Relaxed crystal structures

Ti4C2O (C2/m), relaxed in r2SCAN:
{"group": "C2/m", "cell": {"a": 11.263, "b": 3.018, "c": 5.233, "beta": 116.96}, "sites": [["Ti", "4i", 0.1309, 0, 0.8105], ["Ti", "4i", 0.3651, 0, 0.7045], ["C", "4i", 0.2615, 0, 0.2608], ["O", "2a", 0, 0, 0]]}

CaTi6C3O6 (P-31m), relaxed in r2SCAN:
{"group": "P-31m", "cell": {"a": 5.175, "c": 8.08}, "sites": [["Ca", "1b", 0, 0, 0.5], ["C", "1a", 0, 0, 0], ["C", "2c", "1/3", "2/3", 0], ["Ti", "6k", 0.3359, 0, 0.1545], ["O", "6k", 0.6765, 0, 0.2887]]}

MgTi6C3O6 (P-31m), relaxed in r2SCAN:
{"group": "P-31m", "cell": {"a": 5.171, "c": 7.44}, "sites": [["Mg", "1b", 0, 0, 0.5], ["C", "1a", 0, 0, 0], ["C", "2c", "1/3", "2/3", 0], ["Ti", "6k", 0.3365, 0, 0.1679], ["O", "6k", 0.6846, 0, 0.3139]]}

MnTi6C3O6 (P-31m), relaxed in r2SCAN:
{"group": "P-31m", "cell": {"a": 5.181, "c": 7.579}, "sites": [["Mn", "1b", 0, 0, 0.5], ["C", "1a", 0, 0, 0], ["C", "2c", "1/3", "2/3", 0], ["Ti", "6k", 0.3364, 0, 0.1647], ["O", "6k", 0.6802, 0, 0.3072]]}

Na2Ti6C3O6 (C2/m), relaxed in r2SCAN:
{"group": "C2/m", "cell": {"a": 15.525, "b": 3.003, "c": 9.52, "beta": 122.16}, "sites": [["Na", "4i", 0.1502, 0, -0.0017], ["O", "4i", 0.0176, 0, 0.2171], ["O", "4i", 0.3486, 0, 0.2042], ["O", "4i", 0.6844, 0, 0.2106], ["Ti", "4i", 0.1702, 0, 0.3448], ["Ti", "4i", 0.5062, 0, 0.3466], ["Ti", "4i", 0.838, 0, 0.3446], ["C", "2c", 0, 0, 0.5], ["C", "4i", 0.3329, 0, 0.4988]]}

ScTi6C3O6 (P-31m), relaxed in r2SCAN:
{"group": "P-31m", "cell": {"a": 5.175, "c": 7.532}, "sites": [["Sc", "1b", 0, 0, 0.5], ["C", "1a", 0, 0, 0], ["C", "2c", "1/3", "2/3", 0], ["Ti", "6k", 0.3378, 0, 0.1626], ["O", "6k", 0.6857, 0, 0.3151]]}

LuTi6C3O6 (P-31m), relaxed in r2SCAN:
{"group": "P-31m", "cell": {"a": 5.177, "c": 7.792}, "sites": [["Lu", "1b", 0, 0, 0.5], ["C", "1a", 0, 0, 0], ["C", "2c", "1/3", "2/3", 0], ["Ti", "6k", 0.3376, 0, 0.1569], ["O", "6k", 0.6811, 0, 0.305]]}

LuTi4C2O4 (P2/m), relaxed in r2SCAN:
{"group": "P2/m", "cell": {"a": 5.17, "b": 3.068, "c": 7.753, "beta": 90.96}, "sites": [["Lu", "1c", 0, 0, 0.5], ["C", "1a", 0, 0, 0], ["C", "1e", 0.5, 0.5, 0], ["Ti", "2m", 0.3464, 0, 0.1561], ["Ti", "2n", 0.8313, 0.5, 0.1486], ["O", "2m", 0.6862, 0, 0.3035], ["O", "2n", 0.1617, 0.5, 0.3245]]}

CeTi4C2O4 (P2/m), relaxed in r2SCAN:
{"group": "P2/m", "cell": {"a": 5.178, "b": 3.072, "c": 8.167, "beta": 91.24}, "sites": [["Ce", "1c", 0, 0, 0.5], ["C", "1a", 0, 0, 0], ["C", "1e", 0.5, 0.5, 0], ["Ti", "2m", 0.3438, 0, 0.1494], ["Ti", "2n", 0.8336, 0.5, 0.1424], ["O", "2m", 0.683, 0, 0.2886], ["O", "2n", 0.173, 0.5, 0.2993]]}

GdTi4C2O4 (P2/m), relaxed in r2SCAN:
{"group": "P2/m", "cell": {"a": 5.169, "b": 3.083, "c": 7.952, "beta": 90.91}, "sites": [["Gd", "1c", 0, 0, 0.5], ["C", "1a", 0, 0, 0], ["C", "1e", 0.5, 0.5, 0], ["Ti", "2m", 0.345, 0, 0.1527], ["Ti", "2n", 0.8325, 0.5, 0.1451], ["O", "2m", 0.6823, 0, 0.2959], ["O", "2n", 0.1671, 0.5, 0.3117]]}

GdTi4C2O4 (P2/c), relaxed in r2SCAN:
{"group": "P2/c", "cell": {"a": 8.019, "b": 6.009, "c": 5.238, "beta": 90.78}, "sites": [["Gd", "2f", 0.5, 0.1868, 0.25], ["C", "2e", 0, 0.1248, 0.25], ["C", "2e", 0, 0.6258, 0.25], ["Ti", "4g", 0.1486, 0.1275, 0.5907], ["Ti", "4g", 0.1467, 0.6197, 0.5814], ["O", "4g", 0.3123, 0.1113, 0.9232], ["O", "4g", 0.296, 0.6215, 0.9223]]}

GdTi4C2O4 (Cmcm), relaxed in r2SCAN:
{"group": "Cmcm", "cell": {"a": 3.05, "b": 10.232, "c": 15.069}, "sites": [["Gd", "4c", 0, 0.6653, 0.25], ["Ti", "8f", 0, 0.1486, 0.045], ["Ti", "8f", 0, 0.3983, 0.1262], ["C", "8f", 0, 0.771, 0.089], ["O", "8f", 0, 0.0398, 0.1586], ["O", "4c", 0, 0.338, 0.25], ["O", "4b", 0, 0.5, 0]]}

GdTi4C2O4 (Cmc21), relaxed in r2SCAN:
{"group": "Cmc2_1", "cell": {"a": 3.063, "b": 10.004, "c": 15.33}, "sites": [["Gd", "4a", 0, 0.6662, 0.248], ["Ti", "4a", 0, 0.1319, 0.0485], ["Ti", "4a", 0, 0.1364, 0.4657], ["Ti", "4a", 0, 0.3988, 0.1274], ["Ti", "4a", 0, 0.4161, 0.3801], ["C", "4a", 0, 0.7665, 0.0922], ["O", "4a", 0, 0.7776, 0.416], ["O", "4a", 0, 0.0371, 0.1659], ["O", "4a", 0, 0.048, 0.3434], ["O", "4a", 0, 0.3335, 0.2587], ["C", "4a", 0, 0.4945, 0.0036]]}
